Relaxed structures from a DFT study of an adlayer of C6H6 on Ru(10-11)

They can include metastable forms and reference structures, such as a clean host or a free molecule. Learned potentials proposed many of the starting structures, and made any amorphous part.

A slab (C6H6Ru96), relaxed in rev-vdW-DF2 with the first 48 atoms held:
108
Lattice="12.7002 0 0 -2.2867 12.4927 0 0 0 25" pbc="T T F"
Ru -0.196 1.928 6
Ru 6.154 1.928 6
Ru 1.54 4.01 6
Ru 7.89 4.01 6
Ru 3.275 6.092 6
Ru 9.625 6.092 6
Ru -1.339 8.174 6
Ru 5.011 8.174 6
Ru 0.396 10.256 6
Ru 6.746 10.256 6
Ru 2.132 12.338 6
Ru 8.482 12.338 6
Ru 2.401 1.528 6.343
Ru 8.751 1.528 6.343
Ru 4.136 3.61 6.343
Ru 10.486 3.61 6.343
Ru -0.478 5.692 6.343
Ru 5.872 5.692 6.343
Ru 1.257 7.774 6.343
Ru 7.607 7.774 6.343
Ru 2.993 9.856 6.343
Ru 9.343 9.856 6.343
Ru -1.622 11.938 6.343
Ru 4.728 11.938 6.343
Ru 4.419 1.61 8.058
Ru 10.769 1.61 8.058
Ru -0.196 3.692 8.058
Ru 6.154 3.692 8.058
Ru 1.54 5.774 8.058
Ru 7.89 5.774 8.058
Ru 3.275 7.856 8.058
Ru 9.625 7.856 8.058
Ru -1.339 9.939 8.058
Ru 5.011 9.939 8.058
Ru 0.396 12.021 8.058
Ru 6.746 12.021 8.058
Ru 0.665 1.21 8.401
Ru 7.015 1.21 8.401
Ru 2.401 3.292 8.401
Ru 8.751 3.292 8.401
Ru 4.136 5.374 8.401
Ru 10.486 5.374 8.401
Ru -0.478 7.456 8.401
Ru 5.872 7.456 8.401
Ru 1.257 9.539 8.401
Ru 7.607 9.539 8.401
Ru 2.993 11.621 8.401
Ru 9.343 11.621 8.401
Ru 9.023 1.3 10.14
Ru 5.002 11.711 10.14
Ru 2.677 1.305 10.15
Ru 4.415 3.378 10.152
Ru 10.759 3.381 10.151
Ru -0.201 5.466 10.154
Ru 6.14 5.46 10.15
Ru 1.529 7.542 10.154
Ru 7.881 7.544 10.152
Ru 3.267 9.63 10.151
Ru 9.619 9.626 10.181
Ru -1.346 11.71 10.152
Ru 5.277 0.894 10.479
Ru 11.621 0.89 10.486
Ru 0.657 2.987 10.482
Ru 7.013 2.977 10.479
Ru 2.397 5.06 10.48
Ru 8.746 5.074 10.487
Ru 4.122 7.144 10.482
Ru 10.466 7.149 10.475
Ru -0.493 9.238 10.475
Ru 5.872 9.23 10.486
Ru 1.239 11.304 10.487
Ru 7.605 11.305 10.481
Ru 0.98 0.989 12.13
Ru 7.306 0.968 12.147
Ru 2.709 3.044 12.146
Ru 9.052 3.047 12.15
Ru 4.436 5.116 12.146
Ru 10.8 5.122 12.141
Ru -0.186 7.213 12.143
Ru 6.146 7.187 12.13
Ru 1.562 9.275 12.141
Ru 3.288 11.368 12.15
Ru 7.874 9.255 12.186
Ru 9.67 11.409 12.186
Ru 3.545 0.587 12.42
Ru 9.877 0.621 12.446
Ru 5.276 2.66 12.43
Ru 11.63 2.683 12.425
Ru 7.003 4.736 12.42
Ru 0.658 4.751 12.428
Ru 2.387 6.825 12.428
Ru 8.74 6.758 12.417
Ru 4.111 8.898 12.425
Ru -0.418 11.007 12.417
Ru 5.823 10.993 12.446
Ru 10.515 8.879 12.561
C 7.525 10.413 14.093
C 8.468 11.545 14.093
C 8.025 9.072 14.336
C 9.878 11.296 14.336
H 10.365 0.025 14.488
H 6.498 10.622 14.489
C 9.453 8.838 14.567
C 10.366 9.933 14.565
H 7.325 8.339 14.746
H 10.472 12.117 14.746
H 9.736 7.92 15.089
H -1.378 9.822 15.084

A slab (C6H6Ru96), relaxed in rev-vdW-DF2 with the first 48 atoms held:
108
Lattice="12.7002 0 0 -2.2867 12.4927 0 0 0 25" pbc="T T F"
Ru -0.196 1.928 6
Ru 6.154 1.928 6
Ru 1.54 4.01 6
Ru 7.89 4.01 6
Ru 3.275 6.092 6
Ru 9.625 6.092 6
Ru -1.339 8.174 6
Ru 5.011 8.174 6
Ru 0.396 10.256 6
Ru 6.746 10.256 6
Ru 2.132 12.338 6
Ru 8.482 12.338 6
Ru 2.401 1.528 6.343
Ru 8.751 1.528 6.343
Ru 4.136 3.61 6.343
Ru 10.486 3.61 6.343
Ru -0.478 5.692 6.343
Ru 5.872 5.692 6.343
Ru 1.257 7.774 6.343
Ru 7.607 7.774 6.343
Ru 2.993 9.856 6.343
Ru 9.343 9.856 6.343
Ru -1.622 11.938 6.343
Ru 4.728 11.938 6.343
Ru 4.419 1.61 8.058
Ru 10.769 1.61 8.058
Ru -0.196 3.692 8.058
Ru 6.154 3.692 8.058
Ru 1.54 5.774 8.058
Ru 7.89 5.774 8.058
Ru 3.275 7.856 8.058
Ru 9.625 7.856 8.058
Ru -1.339 9.939 8.058
Ru 5.011 9.939 8.058
Ru 0.396 12.021 8.058
Ru 6.746 12.021 8.058
Ru 0.665 1.21 8.401
Ru 7.015 1.21 8.401
Ru 2.401 3.292 8.401
Ru 8.751 3.292 8.401
Ru 4.136 5.374 8.401
Ru 10.486 5.374 8.401
Ru -0.478 7.456 8.401
Ru 5.872 7.456 8.401
Ru 1.257 9.539 8.401
Ru 7.607 9.539 8.401
Ru 2.993 11.621 8.401
Ru 9.343 11.621 8.401
Ru 9.027 1.303 10.147
Ru 10.745 3.397 10.1
Ru -0.222 5.476 10.101
Ru 1.528 7.543 10.147
Ru 2.671 1.302 10.165
Ru 4.41 3.382 10.151
Ru 6.152 5.467 10.156
Ru 7.889 7.54 10.154
Ru 3.272 9.626 10.155
Ru 9.615 9.621 10.156
Ru -1.349 11.71 10.151
Ru 5.005 11.706 10.155
Ru 5.26 0.899 10.489
Ru 11.642 0.91 10.498
Ru 0.649 2.987 10.513
Ru 6.998 2.978 10.479
Ru 2.386 5.042 10.498
Ru 8.749 5.055 10.473
Ru 4.128 7.144 10.48
Ru 10.487 7.141 10.473
Ru -0.485 9.237 10.479
Ru 5.87 9.222 10.481
Ru 1.247 11.321 10.489
Ru 7.601 11.311 10.48
Ru 7.324 0.955 12.143
Ru 9.077 3.029 12.132
Ru 4.462 5.139 12.137
Ru 10.787 5.123 12.114
Ru -0.161 7.183 12.132
Ru 6.184 7.204 12.147
Ru 1.564 9.28 12.143
Ru 7.912 9.277 12.147
Ru 9.633 11.342 12.137
Ru 3.303 11.362 12.145
Ru 0.933 0.942 12.175
Ru 2.712 3.076 12.174
Ru 9.869 0.562 12.422
Ru 5.339 2.681 12.419
Ru 7.027 4.743 12.424
Ru 2.409 6.848 12.422
Ru 8.755 6.818 12.425
Ru 4.134 8.906 12.429
Ru 10.484 8.891 12.424
Ru -0.492 10.923 12.418
Ru 5.869 10.987 12.429
Ru 3.584 0.54 12.463
Ru 11.609 2.655 12.544
Ru 0.662 4.76 12.543
C 2.26 1.639 14.223
C 0.913 1.123 14.331
C 2.536 3.055 14.33
H 3.084 0.946 14.541
C -0.2 2.061 14.468
C 0.064 3.484 14.542
C 1.42 3.99 14.466
H 0.789 0.126 14.765
H 3.496 3.349 14.764
H 11.613 1.688 14.991
H -0.677 4.107 15.045
H 1.635 4.93 14.985

A slab (C6H6Ru96), relaxed in rev-vdW-DF2 with the first 48 atoms held:
108
Lattice="12.7002 0 0 -2.2867 12.4927 0 0 0 25" pbc="T T F"
Ru -0.196 1.928 6
Ru 6.154 1.928 6
Ru 1.54 4.01 6
Ru 7.89 4.01 6
Ru 3.275 6.092 6
Ru 9.625 6.092 6
Ru -1.339 8.174 6
Ru 5.011 8.174 6
Ru 0.396 10.256 6
Ru 6.746 10.256 6
Ru 2.132 12.338 6
Ru 8.482 12.338 6
Ru 2.401 1.528 6.343
Ru 8.751 1.528 6.343
Ru 4.136 3.61 6.343
Ru 10.486 3.61 6.343
Ru -0.478 5.692 6.343
Ru 5.872 5.692 6.343
Ru 1.257 7.774 6.343
Ru 7.607 7.774 6.343
Ru 2.993 9.856 6.343
Ru 9.343 9.856 6.343
Ru -1.622 11.938 6.343
Ru 4.728 11.938 6.343
Ru 4.419 1.61 8.058
Ru 10.769 1.61 8.058
Ru -0.196 3.692 8.058
Ru 6.154 3.692 8.058
Ru 1.54 5.774 8.058
Ru 7.89 5.774 8.058
Ru 3.275 7.856 8.058
Ru 9.625 7.856 8.058
Ru -1.339 9.939 8.058
Ru 5.011 9.939 8.058
Ru 0.396 12.021 8.058
Ru 6.746 12.021 8.058
Ru 0.665 1.21 8.401
Ru 7.015 1.21 8.401
Ru 2.401 3.292 8.401
Ru 8.751 3.292 8.401
Ru 4.136 5.374 8.401
Ru 10.486 5.374 8.401
Ru -0.478 7.456 8.401
Ru 5.872 7.456 8.401
Ru 1.257 9.539 8.401
Ru 7.607 9.539 8.401
Ru 2.993 11.621 8.401
Ru 9.343 11.621 8.401
Ru 9.024 1.296 10.149
Ru 4.417 3.375 10.148
Ru 10.757 3.385 10.148
Ru 7.882 7.551 10.148
Ru 3.262 9.63 10.148
Ru 9.62 9.626 10.147
Ru -1.353 11.709 10.147
Ru 5.006 11.711 10.149
Ru 2.678 1.297 10.156
Ru -0.197 5.466 10.165
Ru 6.149 5.46 10.156
Ru 1.535 7.537 10.165
Ru 5.272 0.896 10.479
Ru 11.623 0.901 10.48
Ru 0.652 2.987 10.481
Ru 7.01 2.98 10.478
Ru 2.39 5.061 10.477
Ru 8.745 5.065 10.479
Ru 4.122 7.148 10.48
Ru 10.509 7.142 10.497
Ru -0.476 9.2 10.497
Ru 5.861 9.225 10.48
Ru 1.248 11.307 10.48
Ru 7.598 11.311 10.474
Ru 0.968 0.967 12.144
Ru 7.313 0.962 12.144
Ru 2.716 3.022 12.131
Ru 9.038 3.037 12.141
Ru 4.459 5.11 12.13
Ru 10.748 5.111 12.132
Ru 6.167 7.201 12.144
Ru 1.562 9.331 12.134
Ru 7.899 9.293 12.143
Ru 3.295 11.384 12.141
Ru 9.636 11.378 12.143
Ru -0.17 7.202 12.252
Ru 3.537 0.576 12.433
Ru 9.881 0.579 12.425
Ru 11.587 2.626 12.408
Ru 5.277 2.658 12.429
Ru 7.014 4.745 12.432
Ru 8.732 6.838 12.418
Ru 10.454 8.93 12.412
Ru 4.16 8.951 12.408
Ru -0.502 11.002 12.417
Ru 5.865 10.998 12.425
Ru 0.662 4.626 12.527
Ru 2.522 6.839 12.522
C -0.422 6.582 14.43
C 0.53 7.642 14.433
C 1.428 4.907 14.6
C 0.028 5.199 14.557
C 2.396 5.99 14.593
C 1.951 7.35 14.566
H 11.246 6.805 14.711
H 0.193 8.648 14.693
H 1.755 3.938 14.985
H -0.682 4.474 14.96
H 3.401 5.771 14.96
H 2.594 8.135 14.969

A slab (C6H6Ru96), relaxed in rev-vdW-DF2 with the first 48 atoms held:
108
Lattice="12.7002 0 0 -2.2867 12.4927 0 0 0 25" pbc="T T F"
Ru -0.196 1.928 6
Ru 6.154 1.928 6
Ru 1.54 4.01 6
Ru 7.89 4.01 6
Ru 3.275 6.092 6
Ru 9.625 6.092 6
Ru -1.339 8.174 6
Ru 5.011 8.174 6
Ru 0.396 10.256 6
Ru 6.746 10.256 6
Ru 2.132 12.338 6
Ru 8.482 12.338 6
Ru 2.401 1.528 6.343
Ru 8.751 1.528 6.343
Ru 4.136 3.61 6.343
Ru 10.486 3.61 6.343
Ru -0.478 5.692 6.343
Ru 5.872 5.692 6.343
Ru 1.257 7.774 6.343
Ru 7.607 7.774 6.343
Ru 2.993 9.856 6.343
Ru 9.343 9.856 6.343
Ru -1.622 11.938 6.343
Ru 4.728 11.938 6.343
Ru 4.419 1.61 8.058
Ru 10.769 1.61 8.058
Ru -0.196 3.692 8.058
Ru 6.154 3.692 8.058
Ru 1.54 5.774 8.058
Ru 7.89 5.774 8.058
Ru 3.275 7.856 8.058
Ru 9.625 7.856 8.058
Ru -1.339 9.939 8.058
Ru 5.011 9.939 8.058
Ru 0.396 12.021 8.058
Ru 6.746 12.021 8.058
Ru 0.665 1.21 8.401
Ru 7.015 1.21 8.401
Ru 2.401 3.292 8.401
Ru 8.751 3.292 8.401
Ru 4.136 5.374 8.401
Ru 10.486 5.374 8.401
Ru -0.478 7.456 8.401
Ru 5.872 7.456 8.401
Ru 1.257 9.539 8.401
Ru 7.607 9.539 8.401
Ru 2.993 11.621 8.401
Ru 9.343 11.621 8.401
Ru 2.673 1.305 10.132
Ru 4.404 3.382 10.132
Ru -0.199 5.459 10.148
Ru 6.142 5.461 10.147
Ru -1.346 11.714 10.147
Ru 9.023 1.297 10.155
Ru 10.764 3.383 10.154
Ru 1.53 7.542 10.154
Ru 7.888 7.542 10.151
Ru 3.269 9.63 10.155
Ru 9.622 9.621 10.151
Ru 4.993 11.718 10.179
Ru 5.265 0.904 10.51
Ru 11.614 0.891 10.48
Ru 0.662 2.968 10.475
Ru 7.012 2.968 10.483
Ru 2.406 5.06 10.475
Ru 8.744 5.063 10.479
Ru 10.484 7.14 10.481
Ru 4.135 7.155 10.48
Ru -0.486 9.226 10.479
Ru 5.864 9.24 10.482
Ru 1.263 11.307 10.483
Ru 7.587 11.307 10.482
Ru 0.967 0.953 12.144
Ru 2.672 3.066 12.133
Ru 9.074 3.057 12.139
Ru 4.444 5.123 12.144
Ru 10.795 5.12 12.144
Ru -0.173 7.198 12.144
Ru 6.18 7.204 12.143
Ru 1.547 9.263 12.139
Ru 7.928 9.271 12.141
Ru 9.647 11.363 12.143
Ru 7.321 0.953 12.21
Ru 3.301 11.366 12.21
Ru 9.94 0.587 12.42
Ru 11.638 2.66 12.425
Ru 0.663 4.741 12.426
Ru 7.019 4.771 12.416
Ru 2.399 6.812 12.425
Ru 8.748 6.822 12.428
Ru 4.132 8.856 12.42
Ru 10.485 8.906 12.428
Ru 5.922 10.944 12.433
Ru -0.509 10.976 12.416
Ru 3.514 0.564 12.491
Ru 5.284 2.688 12.491
C 7.002 0.414 14.32
C 3.775 11.777 14.32
C 6.476 1.765 14.402
C 2.351 12.048 14.401
C 4.13 0.897 14.55
C 5.065 2.02 14.55
H 7.168 2.54 14.735
H 1.714 11.227 14.734
H 7.968 0.247 14.808
H 4.113 10.856 14.808
H 3.191 1.024 15.096
H 4.769 2.921 15.095

A slab (C6H6Ru96), relaxed in rev-vdW-DF2 with the first 48 atoms held:
108
Lattice="12.7002 0 0 -2.2867 12.4927 0 0 0 25" pbc="T T F"
Ru -0.196 1.928 6
Ru 6.154 1.928 6
Ru 1.54 4.01 6
Ru 7.89 4.01 6
Ru 3.275 6.092 6
Ru 9.625 6.092 6
Ru -1.339 8.174 6
Ru 5.011 8.174 6
Ru 0.396 10.256 6
Ru 6.746 10.256 6
Ru 2.132 12.338 6
Ru 8.482 12.338 6
Ru 2.401 1.528 6.343
Ru 8.751 1.528 6.343
Ru 4.136 3.61 6.343
Ru 10.486 3.61 6.343
Ru -0.478 5.692 6.343
Ru 5.872 5.692 6.343
Ru 1.257 7.774 6.343
Ru 7.607 7.774 6.343
Ru 2.993 9.856 6.343
Ru 9.343 9.856 6.343
Ru -1.622 11.938 6.343
Ru 4.728 11.938 6.343
Ru 4.419 1.61 8.058
Ru 10.769 1.61 8.058
Ru -0.196 3.692 8.058
Ru 6.154 3.692 8.058
Ru 1.54 5.774 8.058
Ru 7.89 5.774 8.058
Ru 3.275 7.856 8.058
Ru 9.625 7.856 8.058
Ru -1.339 9.939 8.058
Ru 5.011 9.939 8.058
Ru 0.396 12.021 8.058
Ru 6.746 12.021 8.058
Ru 0.665 1.21 8.401
Ru 7.015 1.21 8.401
Ru 2.401 3.292 8.401
Ru 8.751 3.292 8.401
Ru 4.136 5.374 8.401
Ru 10.486 5.374 8.401
Ru -0.478 7.456 8.401
Ru 5.872 7.456 8.401
Ru 1.257 9.539 8.401
Ru 7.607 9.539 8.401
Ru 2.993 11.621 8.401
Ru 9.343 11.621 8.401
Ru 6.148 5.468 10.148
Ru 7.864 7.563 10.097
Ru 9.6 9.639 10.103
Ru -1.352 11.707 10.147
Ru 2.679 1.298 10.155
Ru 9.022 1.293 10.156
Ru 4.412 3.377 10.156
Ru 10.759 3.382 10.152
Ru -0.208 5.468 10.164
Ru 1.532 7.546 10.151
Ru 3.273 9.631 10.155
Ru 5.01 11.704 10.154
Ru 5.278 0.894 10.481
Ru 11.623 0.909 10.478
Ru 0.654 2.992 10.488
Ru 7.009 2.983 10.48
Ru 2.381 5.063 10.489
Ru 8.762 5.077 10.501
Ru 4.118 7.142 10.479
Ru 10.469 7.151 10.514
Ru -0.491 9.206 10.495
Ru 5.869 9.219 10.472
Ru 1.248 11.309 10.48
Ru 7.608 11.305 10.473
Ru 7.32 0.948 12.147
Ru 0.971 0.952 12.143
Ru 2.71 3.034 12.145
Ru 9.041 3.015 12.139
Ru 4.444 5.119 12.143
Ru 6.198 7.192 12.131
Ru 1.583 9.303 12.136
Ru 7.906 9.286 12.114
Ru 9.659 11.348 12.132
Ru 3.305 11.368 12.147
Ru 10.756 5.108 12.182
Ru -0.167 7.242 12.171
Ru 3.541 0.578 12.429
Ru 9.892 0.563 12.424
Ru 11.616 2.595 12.418
Ru 5.276 2.659 12.429
Ru 6.989 4.725 12.422
Ru 2.458 6.843 12.42
Ru 4.148 8.908 12.423
Ru -0.472 11.012 12.421
Ru 5.875 10.981 12.425
Ru 0.702 4.703 12.462
Ru 8.729 6.818 12.544
Ru 10.483 8.926 12.542
C -0.656 5.786 14.228
C 10.684 5.314 14.346
C -0.334 7.195 14.321
H 0.145 5.069 14.544
C 9.599 6.284 14.481
C 9.911 7.7 14.548
C -1.422 8.162 14.464
H 10.529 4.319 14.773
H 0.632 7.458 14.762
H 8.707 5.944 15.018
H 9.188 8.348 15.046
H -1.173 9.1 14.969

A slab (C12H12Ru96), relaxed in rev-vdW-DF2 with the first 48 atoms held:
120
Lattice="12.7002 0 0 -2.2867 12.4927 0 0 0 25" pbc="T T F"
Ru -0.196 1.928 6
Ru 6.154 1.928 6
Ru 1.54 4.01 6
Ru 7.89 4.01 6
Ru 3.275 6.092 6
Ru 9.625 6.092 6
Ru -1.339 8.174 6
Ru 5.011 8.174 6
Ru 0.396 10.256 6
Ru 6.746 10.256 6
Ru 2.132 12.338 6
Ru 8.482 12.338 6
Ru 2.401 1.528 6.343
Ru 8.751 1.528 6.343
Ru 4.136 3.61 6.343
Ru 10.486 3.61 6.343
Ru -0.478 5.692 6.343
Ru 5.872 5.692 6.343
Ru 1.257 7.774 6.343
Ru 7.607 7.774 6.343
Ru 2.993 9.856 6.343
Ru 9.343 9.856 6.343
Ru -1.622 11.938 6.343
Ru 4.728 11.938 6.343
Ru 4.419 1.61 8.058
Ru 10.769 1.61 8.058
Ru -0.196 3.692 8.058
Ru 6.154 3.692 8.058
Ru 1.54 5.774 8.058
Ru 7.89 5.774 8.058
Ru 3.275 7.856 8.058
Ru 9.625 7.856 8.058
Ru -1.339 9.939 8.058
Ru 5.011 9.939 8.058
Ru 0.396 12.021 8.058
Ru 6.746 12.021 8.058
Ru 0.665 1.21 8.401
Ru 7.015 1.21 8.401
Ru 2.401 3.292 8.401
Ru 8.751 3.292 8.401
Ru 4.136 5.374 8.401
Ru 10.486 5.374 8.401
Ru -0.478 7.456 8.401
Ru 5.872 7.456 8.401
Ru 1.257 9.539 8.401
Ru 7.607 9.539 8.401
Ru 2.993 11.621 8.401
Ru 9.343 11.621 8.401
Ru 9.01 1.298 10.13
Ru 4.412 3.375 10.148
Ru 10.755 3.376 10.14
Ru 1.538 7.54 10.148
Ru 7.884 7.548 10.147
Ru 3.268 9.64 10.143
Ru 5.003 11.713 10.13
Ru 2.681 1.303 10.152
Ru -0.199 5.459 10.178
Ru 6.146 5.463 10.151
Ru 9.604 9.64 10.174
Ru -1.351 11.707 10.151
Ru 5.279 0.884 10.473
Ru 11.628 0.895 10.486
Ru 0.646 2.983 10.47
Ru 7.015 2.978 10.475
Ru 2.392 5.069 10.471
Ru 8.764 5.074 10.487
Ru 4.12 7.142 10.484
Ru 10.487 7.151 10.487
Ru -0.495 9.21 10.484
Ru 5.883 9.221 10.482
Ru 1.242 11.307 10.479
Ru 7.594 11.311 10.51
Ru 0.998 0.97 12.134
Ru 7.28 0.979 12.132
Ru 2.707 3.039 12.141
Ru 9.029 3.027 12.129
Ru 4.447 5.105 12.137
Ru 6.158 7.179 12.146
Ru 1.573 9.31 12.127
Ru 3.295 11.369 12.142
Ru 10.763 5.084 12.197
Ru -0.125 7.221 12.19
Ru 7.911 9.297 12.215
Ru 9.638 11.375 12.217
Ru 3.55 0.581 12.427
Ru 11.633 2.618 12.4
Ru 5.272 2.659 12.429
Ru 6.997 4.72 12.423
Ru 2.47 6.837 12.416
Ru 8.712 6.784 12.435
Ru 4.114 8.902 12.407
Ru 10.536 8.906 12.436
Ru -0.439 11.009 12.417
Ru 9.884 0.601 12.488
Ru 5.838 10.977 12.492
Ru 0.706 4.697 12.555
C 10.464 6.199 14.112
C -1.284 7.323 14.109
C 10.957 4.854 14.346
C 0.125 7.067 14.344
C 8.311 9.758 14.329
C 9.248 10.892 14.33
C 6.887 10.023 14.426
C 8.715 12.241 14.42
H 9.436 6.409 14.499
H 11.044 8.301 14.502
C -0.314 4.611 14.567
C 0.607 5.702 14.57
C 6.374 11.36 14.566
C 7.303 12.488 14.561
H 0.726 7.885 14.75
H 11.694 0.523 14.754
H 10.254 4.123 14.754
H 8.649 8.843 14.827
H 6.256 9.196 14.754
H 10.213 10.734 14.822
H 9.28 0.902 15.088
H -0.031 3.687 15.077
H 1.565 5.581 15.081
H 5.421 11.489 15.087

A slab (C12H12Ru96), relaxed in rev-vdW-DF2 with the first 48 atoms held:
120
Lattice="12.7002 0 0 -2.2867 12.4927 0 0 0 25" pbc="T T F"
Ru -0.196 1.928 6
Ru 6.154 1.928 6
Ru 1.54 4.01 6
Ru 7.89 4.01 6
Ru 3.275 6.092 6
Ru 9.625 6.092 6
Ru -1.339 8.174 6
Ru 5.011 8.174 6
Ru 0.396 10.256 6
Ru 6.746 10.256 6
Ru 2.132 12.338 6
Ru 8.482 12.338 6
Ru 2.401 1.528 6.343
Ru 8.751 1.528 6.343
Ru 4.136 3.61 6.343
Ru 10.486 3.61 6.343
Ru -0.478 5.692 6.343
Ru 5.872 5.692 6.343
Ru 1.257 7.774 6.343
Ru 7.607 7.774 6.343
Ru 2.993 9.856 6.343
Ru 9.343 9.856 6.343
Ru -1.622 11.938 6.343
Ru 4.728 11.938 6.343
Ru 4.419 1.61 8.058
Ru 10.769 1.61 8.058
Ru -0.196 3.692 8.058
Ru 6.154 3.692 8.058
Ru 1.54 5.774 8.058
Ru 7.89 5.774 8.058
Ru 3.275 7.856 8.058
Ru 9.625 7.856 8.058
Ru -1.339 9.939 8.058
Ru 5.011 9.939 8.058
Ru 0.396 12.021 8.058
Ru 6.746 12.021 8.058
Ru 0.665 1.21 8.401
Ru 7.015 1.21 8.401
Ru 2.401 3.292 8.401
Ru 8.751 3.292 8.401
Ru 4.136 5.374 8.401
Ru 10.486 5.374 8.401
Ru -0.478 7.456 8.401
Ru 5.872 7.456 8.401
Ru 1.257 9.539 8.401
Ru 7.607 9.539 8.401
Ru 2.993 11.621 8.401
Ru 9.343 11.621 8.401
Ru 2.674 1.305 10.149
Ru 9.02 1.298 10.142
Ru 10.757 3.384 10.146
Ru -0.204 5.468 10.141
Ru 6.139 5.462 10.149
Ru 1.527 7.544 10.142
Ru 7.881 7.551 10.149
Ru 3.264 9.63 10.146
Ru -1.354 11.708 10.149
Ru 5.003 11.714 10.141
Ru 4.414 3.378 10.18
Ru 9.62 9.624 10.18
Ru 5.263 0.897 10.47
Ru 11.615 0.887 10.487
Ru 0.667 2.989 10.486
Ru 7.005 2.989 10.472
Ru 2.4 5.057 10.479
Ru 8.732 5.072 10.495
Ru 4.122 7.134 10.487
Ru 10.47 7.144 10.47
Ru -0.488 9.235 10.472
Ru 5.873 9.235 10.486
Ru 1.238 11.318 10.495
Ru 7.607 11.303 10.479
Ru 0.951 0.97 12.116
Ru 7.298 0.974 12.148
Ru 9.057 3.035 12.144
Ru 10.795 5.119 12.143
Ru -0.195 7.22 12.148
Ru 6.158 7.217 12.117
Ru 1.564 9.281 12.144
Ru 3.302 11.365 12.143
Ru 2.676 3.011 12.187
Ru 4.462 5.15 12.191
Ru 7.882 9.258 12.187
Ru 9.669 11.396 12.191
Ru 3.544 0.517 12.411
Ru 9.873 0.617 12.447
Ru 11.612 2.671 12.42
Ru 7.071 4.75 12.411
Ru 0.62 4.752 12.448
Ru 8.751 6.763 12.411
Ru 2.38 6.863 12.447
Ru 4.119 8.917 12.419
Ru -0.423 10.996 12.411
Ru 5.826 10.999 12.448
Ru 5.317 2.623 12.566
Ru 10.524 8.87 12.566
C 2.326 4.154 14.098
C 3.277 5.28 14.102
C 7.533 10.401 14.098
C 8.484 11.527 14.102
C 2.819 2.809 14.335
C 4.685 5.018 14.341
C 8.025 9.055 14.335
C 9.892 11.264 14.341
H 10.387 0.008 14.498
H 1.3 4.369 14.493
H 2.892 6.254 14.498
H 6.507 10.616 14.493
C 4.244 2.563 14.568
C 5.165 3.651 14.572
C 9.451 8.809 14.568
C 10.371 9.897 14.572
H 2.113 2.078 14.739
H 7.319 8.325 14.739
H 5.287 5.833 14.75
H -2.206 12.079 14.75
H 4.52 1.638 15.082
H 6.118 3.533 15.093
H 9.726 7.884 15.082
H -1.376 9.778 15.093

A slab (C12H12Ru96), relaxed in rev-vdW-DF2 with the first 48 atoms held:
120
Lattice="12.7002 0 0 -2.2867 12.4927 0 0 0 25" pbc="T T F"
Ru -0.196 1.928 6
Ru 6.154 1.928 6
Ru 1.54 4.01 6
Ru 7.89 4.01 6
Ru 3.275 6.092 6
Ru 9.625 6.092 6
Ru -1.339 8.174 6
Ru 5.011 8.174 6
Ru 0.396 10.256 6
Ru 6.746 10.256 6
Ru 2.132 12.338 6
Ru 8.482 12.338 6
Ru 2.401 1.528 6.343
Ru 8.751 1.528 6.343
Ru 4.136 3.61 6.343
Ru 10.486 3.61 6.343
Ru -0.478 5.692 6.343
Ru 5.872 5.692 6.343
Ru 1.257 7.774 6.343
Ru 7.607 7.774 6.343
Ru 2.993 9.856 6.343
Ru 9.343 9.856 6.343
Ru -1.622 11.938 6.343
Ru 4.728 11.938 6.343
Ru 4.419 1.61 8.058
Ru 10.769 1.61 8.058
Ru -0.196 3.692 8.058
Ru 6.154 3.692 8.058
Ru 1.54 5.774 8.058
Ru 7.89 5.774 8.058
Ru 3.275 7.856 8.058
Ru 9.625 7.856 8.058
Ru -1.339 9.939 8.058
Ru 5.011 9.939 8.058
Ru 0.396 12.021 8.058
Ru 6.746 12.021 8.058
Ru 0.665 1.21 8.401
Ru 7.015 1.21 8.401
Ru 2.401 3.292 8.401
Ru 8.751 3.292 8.401
Ru 4.136 5.374 8.401
Ru 10.486 5.374 8.401
Ru -0.478 7.456 8.401
Ru 5.872 7.456 8.401
Ru 1.257 9.539 8.401
Ru 7.607 9.539 8.401
Ru 2.993 11.621 8.401
Ru 9.343 11.621 8.401
Ru 2.674 1.308 10.146
Ru 9.024 1.298 10.143
Ru 10.758 3.387 10.143
Ru -0.222 5.483 10.102
Ru 6.137 5.463 10.147
Ru 1.509 7.559 10.102
Ru 3.261 9.629 10.144
Ru 5.003 11.711 10.144
Ru 4.407 3.385 10.161
Ru 7.885 7.55 10.153
Ru 9.625 9.621 10.183
Ru -1.351 11.706 10.153
Ru 5.274 0.908 10.486
Ru 11.621 0.892 10.485
Ru 0.677 2.998 10.5
Ru 6.999 2.978 10.486
Ru 2.387 5.068 10.512
Ru 8.732 5.074 10.484
Ru 4.115 7.123 10.499
Ru 10.469 7.141 10.463
Ru -0.483 9.238 10.462
Ru 5.871 9.229 10.485
Ru 1.237 11.318 10.484
Ru 7.61 11.301 10.479
Ru 0.968 0.964 12.123
Ru 7.316 0.96 12.147
Ru 9.06 3.043 12.147
Ru 10.82 5.112 12.126
Ru -0.191 7.216 12.113
Ru 6.169 7.203 12.123
Ru 1.576 9.258 12.126
Ru 3.294 11.361 12.147
Ru 2.676 3.031 12.179
Ru 4.443 5.153 12.179
Ru 7.89 9.254 12.187
Ru 9.673 11.395 12.186
Ru 3.542 0.524 12.41
Ru 11.611 2.666 12.417
Ru 7.065 4.75 12.41
Ru 8.759 6.755 12.414
Ru 4.123 8.919 12.417
Ru -0.412 10.989 12.414
Ru 5.829 10.99 12.45
Ru 9.881 0.616 12.45
Ru 5.322 2.623 12.465
Ru 0.642 4.741 12.543
Ru 2.392 6.843 12.544
Ru 10.534 8.865 12.571
C 7.538 10.403 14.095
C 8.479 11.537 14.094
C 3.973 3.748 14.227
C 2.628 3.226 14.335
C 4.244 5.164 14.335
C 8.043 9.062 14.336
C 9.889 11.29 14.334
H 10.372 0.017 14.489
H 4.799 3.058 14.538
C 1.511 4.16 14.476
C 3.125 6.094 14.477
H 6.51 10.609 14.491
C 1.771 5.583 14.553
C 9.472 8.831 14.567
C 10.382 9.93 14.565
H 7.345 8.326 14.744
H -2.216 12.113 14.741
H 2.511 2.227 14.767
H 5.205 5.458 14.768
H 0.625 3.784 14.999
H 1.024 6.205 15.046
H 3.335 7.035 14.998
H 9.754 7.914 15.09
H -1.363 9.823 15.086
